Relaxed structures: P-3m1 TiSe2(0001) on R3m Sb2TeSe2(0001)

4 cells of TiSe2(0001) on 3 of Sb2TeSe2(0001), with [2-1-10] along [10-10]; the film is strained by +0.5% and +0.5% in the plane and +0.4% along its normal. The learned potential PET-MAD placed the film on the substrate, for up to three pairs of terminations. DFT then relaxed up to 6 Å on each side of the interface, with the rest of the substrate held and the rest of the film rigid, and the same atoms of each slab alone.

The strained slab of P-3m1 TiSe2(0001) alone (16 Se and 8 Ti atoms), relaxed in r2SCAN+rVV10:
24
Lattice="0 7.1247 0 -6.1702 -3.5624 0 0 0 22.4" pbc="T T F"
Se -3.137 0.936 6.585
Se -0.059 2.723 6.584
Se -3.146 4.503 6.584
Se -0.052 6.28 6.585
Ti -4.156 -0.843 8.104
Ti -1.091 0.948 8.101
Ti -4.175 2.731 8.104
Ti -1.071 4.5 8.103
Se -5.192 -2.621 9.614
Se -2.114 -0.835 9.615
Se -5.2 0.946 9.615
Se -2.107 2.722 9.613
Se -3.135 0.947 12.668
Se -0.05 2.728 12.668
Se -3.135 4.509 12.668
Se -0.05 6.29 12.668
Ti -4.168 -0.847 14.183
Ti -1.083 0.934 14.183
Ti -4.168 2.716 14.183
Ti -1.083 4.497 14.183
Se -5.194 -2.618 15.693
Se -2.109 -0.837 15.693
Se -5.194 0.944 15.693
Se -2.109 2.726 15.693
